Relaxed crystal structures

KSrYF6 (P-6), relaxed in r2SCAN:
{"group": "P-6", "cell": {"a": 6.363, "c": 3.57}, "sites": [["Y", "1a", 0, 0, 0], ["Sr", "1f", "2/3", "1/3", 0.5], ["K", "1d", "1/3", "2/3", 0.5], ["F", "3j", 0.6497, 0.0378, 0], ["F", "3k", 0.2324, -0.0031, 0.5]]}

LaYF6 (P-6), relaxed in r2SCAN:
{"group": "P-6", "cell": {"a": 6.068, "c": 3.74}, "sites": [["Y", "1a", 0, 0, 0], ["La", "1f", "2/3", "1/3", 0.5], ["F", "3j", 0.6696, 0.0716, 0], ["F", "3k", 0.2326, -0.0217, 0.5]]}

YAcF6 (P-6), relaxed in r2SCAN:
{"group": "P-6", "cell": {"a": 6.194, "c": 3.828}, "sites": [["Y", "1a", 0, 0, 0], ["Ac", "1f", "2/3", "1/3", 0.5], ["F", "3j", 0.68, 0.0725, 0], ["F", "3k", 0.2249, -0.0253, 0.5]]}

YAlF6 (R-3m), relaxed in r2SCAN:
{"group": "R-3m", "cell": {"a": 10.453, "c": 5.704}, "sites": [["Al", "3a", 0, 0, 0], ["Y", "3b", 0, 0, 0.5], ["F", "18h", 0.0779, -0.0779, 0.7973]]}

YAlF6 (R-3m), relaxed in r2SCAN:
{"group": "R-3m", "cell": {"a": 6.684, "c": 6.498}, "sites": [["Al", "3a", 0, 0, 0], ["Y", "3b", 0, 0, 0.5], ["F", "18h", 0.121, -0.121, 0.1699]]}
